Relaxed structures from a DFT study of Ru(CH3C(CH)C(CH2)CH3) adsorbed on Ru(10-11)

They can include metastable forms and reference structures, such as a clean host or a free molecule. Learned potentials proposed many of the starting structures, and made any amorphous part.

A slab (C6H9Ru57), relaxed in rev-vdW-DF2 with the first 28 atoms held:
72
Lattice="9.7555 0 0 -4.8777 9.4871 0 0 0 25" pbc="T T F"
Ru 3.493 0 6
Ru 8.371 1.355 6
Ru 3.493 2.711 6
Ru -1.385 4.066 6
Ru 3.493 5.421 6
Ru -1.385 6.777 6
Ru 3.493 8.132 6
Ru 0.866 0 6.343
Ru 5.743 1.355 6.343
Ru 0.866 2.711 6.343
Ru 5.744 4.066 6.343
Ru 0.866 5.421 6.343
Ru 5.744 6.777 6.343
Ru 0.866 8.132 6.343
Ru 7.241 0 8.058
Ru 2.363 1.355 8.058
Ru 7.241 2.711 8.058
Ru 2.363 4.066 8.058
Ru -2.515 5.421 8.058
Ru 2.363 6.777 8.058
Ru -2.515 8.132 8.058
Ru 4.614 0 8.401
Ru -0.264 1.355 8.401
Ru 4.614 2.711 8.401
Ru -0.264 4.066 8.401
Ru 4.614 5.421 8.401
Ru -0.264 6.777 8.401
Ru 4.614 8.132 8.401
Ru 1.243 2.705 10.121
Ru 1.234 5.43 10.145
Ru 1.232 8.145 10.117
Ru 1.22 0.001 10.156
Ru 6.101 1.365 10.15
Ru 6.104 4.085 10.155
Ru 6.115 6.787 10.182
Ru 8.364 0.004 10.483
Ru 3.481 1.367 10.476
Ru 8.343 2.727 10.48
Ru 3.474 4.068 10.482
Ru -1.403 5.426 10.487
Ru 3.475 6.788 10.484
Ru -1.408 8.146 10.486
Ru 5.024 0.018 12.121
Ru 0.132 1.376 12.123
Ru 5.017 2.713 12.14
Ru 4.996 5.408 12.126
Ru 0.128 3.999 12.168
Ru 0.11 6.805 12.174
Ru 4.981 8.147 12.165
Ru 7.218 1.368 12.426
Ru 2.349 2.715 12.425
Ru 2.333 5.425 12.448
Ru 2.319 8.144 12.405
Ru 2.347 0.093 12.516
Ru 7.266 4.05 12.502
Ru -2.499 6.821 12.583
Ru -0.8 5.469 13.963
C -2.159 8.361 14.09
H 4.892 8.408 14.229
H -1.13 8.444 14.472
C -2.993 7.342 14.671
H 4.653 6.729 14.881
C 5.298 7.616 14.922
H 5.74 4.799 15.177
C -2.373 6.214 15.426
C 6.458 5.134 15.942
C -1.04 6.246 15.936
H 5.167 8.094 15.914
H -0.467 7.178 15.965
H 7.029 4.255 16.274
H -0.778 5.525 16.718
H 5.883 5.506 16.809

A slab (C6H9Ru57), relaxed in rev-vdW-DF2 with the first 28 atoms held:
72
Lattice="9.7555 0 0 -4.8777 9.4871 0 0 0 25" pbc="T T F"
Ru 3.493 0 6
Ru 8.371 1.355 6
Ru 3.493 2.711 6
Ru -1.385 4.066 6
Ru 3.493 5.421 6
Ru -1.385 6.777 6
Ru 3.493 8.132 6
Ru 0.866 0 6.343
Ru 5.743 1.355 6.343
Ru 0.866 2.711 6.343
Ru 5.744 4.066 6.343
Ru 0.866 5.421 6.343
Ru 5.744 6.777 6.343
Ru 0.866 8.132 6.343
Ru 7.241 0 8.058
Ru 2.363 1.355 8.058
Ru 7.241 2.711 8.058
Ru 2.363 4.066 8.058
Ru -2.515 5.421 8.058
Ru 2.363 6.777 8.058
Ru -2.515 8.132 8.058
Ru 4.614 0 8.401
Ru -0.264 1.355 8.401
Ru 4.614 2.711 8.401
Ru -0.264 4.066 8.401
Ru 4.614 5.421 8.401
Ru -0.264 6.777 8.401
Ru 4.614 8.132 8.401
Ru 1.228 2.724 10.142
Ru 6.094 4.065 10.146
Ru 1.217 5.431 10.147
Ru 6.113 6.781 10.125
Ru 1.229 8.137 10.144
Ru 1.229 0 10.166
Ru 6.121 1.35 10.155
Ru 8.364 0.004 10.496
Ru 3.478 1.369 10.474
Ru -1.385 2.701 10.48
Ru 3.473 4.08 10.476
Ru -1.407 5.427 10.483
Ru 3.479 6.775 10.471
Ru -1.398 8.126 10.479
Ru 5.014 2.707 12.135
Ru 0.104 4.101 12.135
Ru 5.01 5.424 12.129
Ru 0.121 6.779 12.142
Ru 0.153 9.485 12.133
Ru 4.986 8.099 12.188
Ru 0.158 1.385 12.288
Ru 7.207 4.076 12.415
Ru 2.335 5.427 12.418
Ru -2.545 6.767 12.42
Ru 7.251 1.459 12.474
Ru 2.388 2.79 12.454
Ru 2.339 8.045 12.495
Ru -2.487 9.45 12.527
C 1.514 1.411 13.845
Ru 3.684 9.42 13.953
H 2.014 2.407 14.252
C 1.794 0.292 14.694
H -3.253 7.027 14.775
H 3.777 1.009 15.213
C -4.215 8.943 15.187
C 5.848 7.503 15.532
C 3.014 0.318 15.598
H 4.935 6.896 15.603
H -1.404 8.809 15.676
C 9.335 0.075 15.895
H -0.392 1.156 16.082
H -3.383 7.45 16.504
H 2.72 0.634 16.617
H 3.906 8.972 16.637

A slab (C6H9Ru57), relaxed in rev-vdW-DF2 with the first 28 atoms held:
72
Lattice="9.7555 0 0 -4.8777 9.4871 0 0 0 25" pbc="T T F"
Ru 3.493 0 6
Ru 8.371 1.355 6
Ru 3.493 2.711 6
Ru -1.385 4.066 6
Ru 3.493 5.421 6
Ru -1.385 6.777 6
Ru 3.493 8.132 6
Ru 0.866 0 6.343
Ru 5.743 1.355 6.343
Ru 0.866 2.711 6.343
Ru 5.744 4.066 6.343
Ru 0.866 5.421 6.343
Ru 5.744 6.777 6.343
Ru 0.866 8.132 6.343
Ru 7.241 0 8.058
Ru 2.363 1.355 8.058
Ru 7.241 2.711 8.058
Ru 2.363 4.066 8.058
Ru -2.515 5.421 8.058
Ru 2.363 6.777 8.058
Ru -2.515 8.132 8.058
Ru 4.614 0 8.401
Ru -0.264 1.355 8.401
Ru 4.614 2.711 8.401
Ru -0.264 4.066 8.401
Ru 4.614 5.421 8.401
Ru -0.264 6.777 8.401
Ru 4.614 8.132 8.401
Ru 1.239 0.006 10.124
Ru 1.227 5.434 10.146
Ru 6.085 6.78 10.147
Ru 6.109 1.361 10.153
Ru 1.237 2.71 10.153
Ru 6.111 4.069 10.15
Ru 1.223 8.141 10.154
Ru 3.495 1.336 10.445
Ru 8.359 0.005 10.491
Ru 8.352 2.706 10.493
Ru 3.477 4.072 10.491
Ru -1.396 5.426 10.47
Ru 3.465 6.774 10.504
Ru -1.404 8.136 10.483
Ru 4.986 0.011 12.145
Ru 5.019 2.704 12.138
Ru 0.117 6.803 12.138
Ru 5.008 8.142 12.143
Ru 0.15 1.338 12.193
Ru 0.137 4.078 12.191
Ru 5.016 5.426 12.151
Ru 2.333 0.013 12.417
Ru -2.544 6.799 12.408
Ru 2.334 8.145 12.429
Ru 7.234 1.28 12.492
Ru 2.378 2.743 12.48
Ru 7.219 4.17 12.469
Ru 2.366 5.453 12.483
C 1.324 3.857 13.881
Ru -1.186 2.724 13.981
H 1.71 4.911 14.247
H -0.842 5.357 14.718
H 2.372 1.632 14.869
C 0.773 3.088 15.043
C -1.224 4.522 15.31
C 1.68 2.025 15.631
C -0.351 3.528 15.833
H -2.146 4.731 15.858
H 1.125 1.172 16.047
H 2.294 2.462 16.44
H -0.66 1.74 17.057
C -0.699 2.836 17.13
H 8.049 3.124 17.457
H 0.011 3.134 17.92

A slab (C6H9Ru57), relaxed in rev-vdW-DF2 with the first 28 atoms held:
72
Lattice="9.7555 0 0 -4.8777 9.4871 0 0 0 25" pbc="T T F"
Ru 3.493 0 6
Ru 8.371 1.355 6
Ru 3.493 2.711 6
Ru -1.385 4.066 6
Ru 3.493 5.421 6
Ru -1.385 6.777 6
Ru 3.493 8.132 6
Ru 0.866 0 6.343
Ru 5.743 1.355 6.343
Ru 0.866 2.711 6.343
Ru 5.744 4.066 6.343
Ru 0.866 5.421 6.343
Ru 5.744 6.777 6.343
Ru 0.866 8.132 6.343
Ru 7.241 0 8.058
Ru 2.363 1.355 8.058
Ru 7.241 2.711 8.058
Ru 2.363 4.066 8.058
Ru -2.515 5.421 8.058
Ru 2.363 6.777 8.058
Ru -2.515 8.132 8.058
Ru 4.614 0 8.401
Ru -0.264 1.355 8.401
Ru 4.614 2.711 8.401
Ru -0.264 4.066 8.401
Ru 4.614 5.421 8.401
Ru -0.264 6.777 8.401
Ru 4.614 8.132 8.401
Ru 1.229 0.005 10.147
Ru 1.233 2.717 10.118
Ru 6.087 4.073 10.149
Ru 1.21 5.428 10.139
Ru 6.117 6.776 10.116
Ru 6.115 1.36 10.174
Ru 1.231 8.129 10.167
Ru 3.502 1.348 10.515
Ru 8.345 2.729 10.458
Ru 3.481 4.058 10.496
Ru -1.407 5.421 10.481
Ru 3.475 6.771 10.471
Ru -1.388 8.153 10.498
Ru 3.463 9.477 10.484
Ru 0.121 4.059 12.13
Ru 4.986 5.449 12.131
Ru 0.117 6.746 12.137
Ru 0.08 1.436 12.164
Ru 5.022 2.725 12.193
Ru 5 8.058 12.169
Ru 0.097 9.486 12.213
Ru 2.317 2.733 12.409
Ru 7.234 4.137 12.403
Ru 2.318 5.403 12.411
Ru -2.541 6.775 12.411
Ru 2.283 0.016 12.46
Ru 7.28 1.45 12.527
Ru 2.401 8.042 12.549
Ru 4.143 9.453 13.954
C 5.826 1.679 14.121
H 5.081 2.551 14.185
C 5.109 0.395 14.376
C 2.438 8.623 14.594
C 1.022 8.712 14.706
H 3.256 1.449 14.751
H -1.804 9.162 14.833
H 6.607 1.976 14.854
H -0.623 7.312 15.017
C 3.757 0.517 15.058
H 2.885 7.806 15.208
H 0.971 6.693 15.498
C 0.343 7.592 15.466
H 3.866 0.547 16.161
H 0.143 7.92 16.502

A slab (C6H9Ru57), relaxed in rev-vdW-DF2 with the first 28 atoms held:
72
Lattice="9.7555 0 0 -4.8777 9.4871 0 0 0 25" pbc="T T F"
Ru 3.493 0 6
Ru 8.371 1.355 6
Ru 3.493 2.711 6
Ru -1.385 4.066 6
Ru 3.493 5.421 6
Ru -1.385 6.777 6
Ru 3.493 8.132 6
Ru 0.866 0 6.343
Ru 5.743 1.355 6.343
Ru 0.866 2.711 6.343
Ru 5.744 4.066 6.343
Ru 0.866 5.421 6.343
Ru 5.744 6.777 6.343
Ru 0.866 8.132 6.343
Ru 7.241 0 8.058
Ru 2.363 1.355 8.058
Ru 7.241 2.711 8.058
Ru 2.363 4.066 8.058
Ru -2.515 5.421 8.058
Ru 2.363 6.777 8.058
Ru -2.515 8.132 8.058
Ru 4.614 0 8.401
Ru -0.264 1.355 8.401
Ru 4.614 2.711 8.401
Ru -0.264 4.066 8.401
Ru 4.614 5.421 8.401
Ru -0.264 6.777 8.401
Ru 4.614 8.132 8.401
Ru 6.107 1.357 10.148
Ru 6.1 4.066 10.14
Ru 6.087 6.777 10.138
Ru 1.223 8.145 10.148
Ru 1.235 0.013 10.16
Ru 1.223 2.72 10.169
Ru 1.222 5.424 10.15
Ru 8.373 0.003 10.47
Ru 3.473 1.353 10.489
Ru -1.375 2.713 10.491
Ru 3.472 4.064 10.49
Ru -1.393 5.428 10.47
Ru 3.466 6.77 10.481
Ru -1.404 8.126 10.471
Ru 5.052 2.706 12.146
Ru 4.999 5.429 12.141
Ru 0.114 6.801 12.139
Ru 4.991 8.111 12.13
Ru 0.124 9.478 12.135
Ru 0.085 1.351 12.211
Ru 0.124 4.088 12.226
Ru 2.361 5.481 12.418
Ru -2.549 6.775 12.403
Ru 2.337 8.133 12.423
Ru 2.342 0.016 12.466
Ru 7.231 1.252 12.485
Ru 2.438 2.757 12.512
Ru 7.199 4.176 12.464
Ru -1.352 2.82 14.011
C 1.438 0.656 14.323
C 0.485 3.572 14.273
H 0.341 0.875 14.388
C 2.308 1.789 14.647
C 1.85 3.149 14.617
H 0.19 4.509 14.811
H 2.421 5.222 14.931
H -3.246 9.218 14.89
H 4.421 2.112 15.143
H 3.903 0.422 15.166
H 3.73 4.071 15.278
C 2.646 4.218 15.346
C 3.583 1.448 15.393
H 2.36 4.247 16.415
H 3.401 1.522 16.482
